Relaxed structures from a DFT study of cyclo[CH2CH2CH2CH2CHCH] adsorbed on Pt(111)

They can include metastable forms and reference structures, such as a clean host or a free molecule. Learned potentials proposed many of the starting structures, and made any amorphous part.

A slab (C6H10Pt76), relaxed in rev-vdW-DF2 with the first 38 atoms held:
92
Lattice="12.1874 0 0 -6.0937 10.5546 0 0 0 25" pbc="T T F"
Pt 0 0 6
Pt 4.811 0.555 6
Pt 9.622 1.111 6
Pt 2.245 1.667 6
Pt 7.056 2.222 6
Pt -0.321 2.777 6
Pt 4.49 3.333 6
Pt 9.301 3.889 6
Pt 1.924 4.444 6
Pt 6.735 5 6
Pt -0.641 5.555 6
Pt 4.169 6.111 6
Pt -3.207 6.666 6
Pt 1.604 7.222 6
Pt 6.414 7.777 6
Pt -0.962 8.333 6
Pt 3.849 8.888 6
Pt -3.528 9.444 6
Pt 1.283 9.999 6
Pt 3.207 0.37 8.283
Pt 8.018 0.926 8.283
Pt 0.641 1.481 8.283
Pt 5.452 2.037 8.283
Pt 10.263 2.592 8.283
Pt 2.886 3.148 8.283
Pt 7.697 3.703 8.283
Pt 0.321 4.259 8.283
Pt 5.132 4.814 8.283
Pt -2.245 5.37 8.283
Pt 2.566 5.925 8.283
Pt 7.377 6.481 8.283
Pt 0 7.036 8.283
Pt 4.811 7.592 8.283
Pt -2.566 8.147 8.283
Pt 2.245 8.703 8.283
Pt -5.132 9.258 8.283
Pt -0.321 9.814 8.283
Pt 4.49 10.369 8.283
Pt 1.602 0.186 10.542
Pt 6.419 0.744 10.539
Pt 3.837 1.854 10.54
Pt 6.098 3.514 10.542
Pt 3.528 4.622 10.536
Pt 0.969 5.739 10.531
Pt 5.789 6.284 10.539
Pt -1.603 6.853 10.531
Pt 3.216 7.402 10.538
Pt -4.165 7.953 10.536
Pt 0.645 8.518 10.54
Pt 5.459 9.072 10.54
Pt -1.925 9.632 10.539
Pt 2.892 10.182 10.528
Pt 11.234 1.309 10.562
Pt 8.67 2.418 10.563
Pt 1.249 2.961 10.586
Pt -1.283 4.066 10.569
Pt 8.367 5.154 10.587
Pt 4.815 0.564 12.832
Pt 9.615 1.077 12.8
Pt 2.247 1.672 12.84
Pt 7.06 2.226 12.834
Pt 4.5 3.338 12.834
Pt 1.943 4.452 12.827
Pt 6.746 5.001 12.841
Pt -0.621 5.593 12.797
Pt 4.182 6.116 12.832
Pt -3.202 6.681 12.828
Pt 1.619 7.231 12.832
Pt 6.424 7.775 12.834
Pt -0.957 8.35 12.831
Pt 3.858 8.882 12.831
Pt -3.524 9.455 12.833
Pt 1.283 10.004 12.832
Pt -6.088 10.554 12.833
Pt -0.332 2.797 13.011
Pt 9.33 3.888 13.011
C -0.927 2.989 15.038
C 9.875 3.574 15.037
H -0.937 1.925 15.327
H 9.118 2.822 15.317
H 0.237 4.783 15.404
H -1.853 5.662 15.42
H 1.049 3.286 15.875
C 0.071 3.789 15.854
C -2.442 4.84 15.862
H 8.699 5.181 15.888
C -0.49 3.96 17.284
C -1.925 4.545 17.288
H -0.478 2.98 17.786
H 9.568 3.841 17.774
H 0.197 4.609 17.848
H -1.966 5.476 17.872

A slab (C6H10Pt76), relaxed in rev-vdW-DF2 with the first 38 atoms held:
92
Lattice="12.1874 0 0 -6.0937 10.5546 0 0 0 25" pbc="T T F"
Pt 0 0 6
Pt 4.811 0.555 6
Pt 9.622 1.111 6
Pt 2.245 1.667 6
Pt 7.056 2.222 6
Pt -0.321 2.777 6
Pt 4.49 3.333 6
Pt 9.301 3.889 6
Pt 1.924 4.444 6
Pt 6.735 5 6
Pt -0.641 5.555 6
Pt 4.169 6.111 6
Pt -3.207 6.666 6
Pt 1.604 7.222 6
Pt 6.414 7.777 6
Pt -0.962 8.333 6
Pt 3.849 8.888 6
Pt -3.528 9.444 6
Pt 1.283 9.999 6
Pt 3.207 0.37 8.283
Pt 8.018 0.926 8.283
Pt 0.641 1.481 8.283
Pt 5.452 2.037 8.283
Pt 10.263 2.592 8.283
Pt 2.886 3.148 8.283
Pt 7.697 3.703 8.283
Pt 0.321 4.259 8.283
Pt 5.132 4.814 8.283
Pt -2.245 5.37 8.283
Pt 2.566 5.925 8.283
Pt 7.377 6.481 8.283
Pt 0 7.036 8.283
Pt 4.811 7.592 8.283
Pt -2.566 8.147 8.283
Pt 2.245 8.703 8.283
Pt -5.132 9.258 8.283
Pt -0.321 9.814 8.283
Pt 4.49 10.369 8.283
Pt 6.412 0.741 10.541
Pt 11.232 1.293 10.532
Pt 3.852 1.845 10.544
Pt 8.661 2.42 10.539
Pt 1.289 2.944 10.541
Pt 6.103 3.522 10.54
Pt -1.281 4.071 10.539
Pt 3.529 4.619 10.54
Pt 0.96 5.734 10.537
Pt 5.777 6.288 10.534
Pt 3.209 7.399 10.538
Pt 0.644 8.516 10.526
Pt 5.455 9.07 10.53
Pt 2.888 10.188 10.535
Pt 1.629 0.15 10.586
Pt 8.354 5.221 10.589
Pt -1.615 6.849 10.563
Pt -4.156 7.962 10.571
Pt -1.936 9.625 10.568
Pt -0.001 0.021 12.814
Pt 4.82 0.56 12.841
Pt 9.624 1.121 12.831
Pt 2.256 1.666 12.844
Pt 7.066 2.229 12.836
Pt -0.313 2.783 12.832
Pt 4.496 3.329 12.837
Pt 9.309 3.897 12.838
Pt 1.934 4.442 12.832
Pt 6.736 4.993 12.841
Pt -0.627 5.55 12.826
Pt 4.165 6.106 12.833
Pt 1.617 7.219 12.83
Pt 6.388 7.769 12.8
Pt -0.911 8.346 12.795
Pt 3.843 8.898 12.823
Pt 1.299 10.01 12.831
Pt -3.205 6.683 13.02
Pt -3.528 9.418 13.028
C -2.973 7.362 15.024
H 6.491 8.673 14.955
H -1.872 7.395 15.077
C -3.524 8.757 15.059
H -2.781 9.468 15.459
H 8.818 5.313 15.638
H 6.54 6.344 15.649
C -4.898 8.943 15.688
H -5.059 10.006 15.924
C -3.51 6.335 16.024
C 7.241 6.574 16.475
H -2.848 6.411 16.91
C 7.062 8.029 16.899
H 6.998 5.887 17.3
H 6.051 8.207 17.297
H -4.411 8.277 17.707

A slab (C6H10Pt76), relaxed in rev-vdW-DF2 with the first 38 atoms held:
92
Lattice="12.1874 0 0 -6.0937 10.5546 0 0 0 25" pbc="T T F"
Pt 0 0 6
Pt 4.811 0.555 6
Pt 9.622 1.111 6
Pt 2.245 1.667 6
Pt 7.056 2.222 6
Pt -0.321 2.777 6
Pt 4.49 3.333 6
Pt 9.301 3.889 6
Pt 1.924 4.444 6
Pt 6.735 5 6
Pt -0.641 5.555 6
Pt 4.169 6.111 6
Pt -3.207 6.666 6
Pt 1.604 7.222 6
Pt 6.414 7.777 6
Pt -0.962 8.333 6
Pt 3.849 8.888 6
Pt -3.528 9.444 6
Pt 1.283 9.999 6
Pt 3.207 0.37 8.283
Pt 8.018 0.926 8.283
Pt 0.641 1.481 8.283
Pt 5.452 2.037 8.283
Pt 10.263 2.592 8.283
Pt 2.886 3.148 8.283
Pt 7.697 3.703 8.283
Pt 0.321 4.259 8.283
Pt 5.132 4.814 8.283
Pt -2.245 5.37 8.283
Pt 2.566 5.925 8.283
Pt 7.377 6.481 8.283
Pt 0 7.036 8.283
Pt 4.811 7.592 8.283
Pt -2.566 8.147 8.283
Pt 2.245 8.703 8.283
Pt -5.132 9.258 8.283
Pt -0.321 9.814 8.283
Pt 4.49 10.369 8.283
Pt 6.413 0.74 10.535
Pt 8.664 2.4 10.537
Pt 6.084 3.51 10.54
Pt -1.281 4.069 10.526
Pt 3.529 4.629 10.543
Pt 8.336 5.177 10.538
Pt 0.968 5.736 10.538
Pt 5.773 6.299 10.537
Pt -1.601 6.846 10.539
Pt 3.223 7.414 10.541
Pt -4.167 7.956 10.531
Pt 0.65 8.515 10.54
Pt -1.919 9.626 10.531
Pt 2.897 10.183 10.541
Pt 1.607 0.191 10.568
Pt 11.243 1.282 10.567
Pt 3.816 1.845 10.589
Pt 1.294 2.951 10.563
Pt 5.478 9.105 10.586
Pt 4.828 0.557 12.825
Pt 9.626 1.12 12.832
Pt 7.056 2.231 12.832
Pt -0.338 2.821 12.8
Pt 4.493 3.343 12.841
Pt 9.3 3.896 12.83
Pt 1.932 4.459 12.837
Pt 6.742 5 12.834
Pt -0.631 5.569 12.832
Pt 4.177 6.118 12.837
Pt -3.199 6.66 12.832
Pt 1.616 7.232 12.832
Pt 6.42 7.769 12.829
Pt -0.942 8.332 12.827
Pt 3.865 8.901 12.838
Pt -3.501 9.416 12.803
Pt 1.302 10.006 12.832
Pt 0.044 0.012 13.018
Pt 2.229 1.664 13.006
H 3.632 0.198 15.055
C 0.48 0.518 15.051
C 1.755 1.311 15.06
H -0.381 1.19 15.197
H 1.553 2.355 15.352
H -3.915 8.752 15.451
H 5.787 9.094 15.51
C 2.985 0.745 15.772
C 6.464 9.843 15.953
H 3.598 1.583 16.139
C -4.385 9.226 16.338
H 5.955 10.187 16.876
C -3.457 10.306 16.886
H -4.546 8.422 17.073
H -2.525 9.871 17.28
H 2.143 0.273 17.727

A slab (C6H10Pt76), relaxed in rev-vdW-DF2 with the first 38 atoms held:
92
Lattice="12.1874 0 0 -6.0937 10.5546 0 0 0 25" pbc="T T F"
Pt 0 0 6
Pt 4.811 0.555 6
Pt 9.622 1.111 6
Pt 2.245 1.667 6
Pt 7.056 2.222 6
Pt -0.321 2.777 6
Pt 4.49 3.333 6
Pt 9.301 3.889 6
Pt 1.924 4.444 6
Pt 6.735 5 6
Pt -0.641 5.555 6
Pt 4.169 6.111 6
Pt -3.207 6.666 6
Pt 1.604 7.222 6
Pt 6.414 7.777 6
Pt -0.962 8.333 6
Pt 3.849 8.888 6
Pt -3.528 9.444 6
Pt 1.283 9.999 6
Pt 3.207 0.37 8.283
Pt 8.018 0.926 8.283
Pt 0.641 1.481 8.283
Pt 5.452 2.037 8.283
Pt 10.263 2.592 8.283
Pt 2.886 3.148 8.283
Pt 7.697 3.703 8.283
Pt 0.321 4.259 8.283
Pt 5.132 4.814 8.283
Pt -2.245 5.37 8.283
Pt 2.566 5.925 8.283
Pt 7.377 6.481 8.283
Pt 0 7.036 8.283
Pt 4.811 7.592 8.283
Pt -2.566 8.147 8.283
Pt 2.245 8.703 8.283
Pt -5.132 9.258 8.283
Pt -0.321 9.814 8.283
Pt 4.49 10.369 8.283
Pt 1.61 0.182 10.53
Pt 11.228 1.303 10.533
Pt 8.658 2.409 10.54
Pt 1.294 2.957 10.535
Pt 6.096 3.51 10.543
Pt -1.278 4.088 10.54
Pt 3.535 4.607 10.541
Pt 8.35 5.19 10.539
Pt 0.967 5.735 10.54
Pt 5.774 6.284 10.536
Pt 3.207 7.401 10.536
Pt -4.162 7.957 10.535
Pt 5.455 9.068 10.536
Pt 2.891 10.185 10.523
Pt 6.399 0.735 10.568
Pt 3.875 1.81 10.592
Pt -1.584 6.886 10.593
Pt 0.632 8.513 10.562
Pt -1.907 9.623 10.574
Pt -0.005 0.014 12.818
Pt 9.641 1.124 12.83
Pt 2.248 1.687 12.828
Pt 7.069 2.226 12.836
Pt -0.313 2.788 12.833
Pt 4.505 3.329 12.845
Pt 9.316 3.896 12.836
Pt 1.937 4.448 12.834
Pt 6.744 4.995 12.835
Pt -0.628 5.566 12.842
Pt 4.182 6.107 12.83
Pt -3.201 6.656 12.841
Pt 1.623 7.215 12.826
Pt 6.409 7.771 12.822
Pt 3.866 8.886 12.829
Pt -3.545 9.443 12.795
Pt 1.342 10.012 12.784
Pt 4.807 0.53 13.047
Pt -0.949 8.352 13.038
H -3.835 9.634 14.854
C -0.663 9.017 15.042
H 0.436 8.94 15.102
C -1.104 10.449 15.082
H 5.822 0.572 15.338
H -3.292 7.491 15.422
H 3.325 1.134 15.726
H -0.991 7.064 15.914
C -3.381 9.608 15.886
C 3.769 0.151 15.952
C -1.317 8.104 16.064
C -2.844 8.191 16.152
H -4.23 9.851 16.543
H 4.145 0.224 16.994
H -0.885 8.42 17.037
H -3.16 7.84 17.147
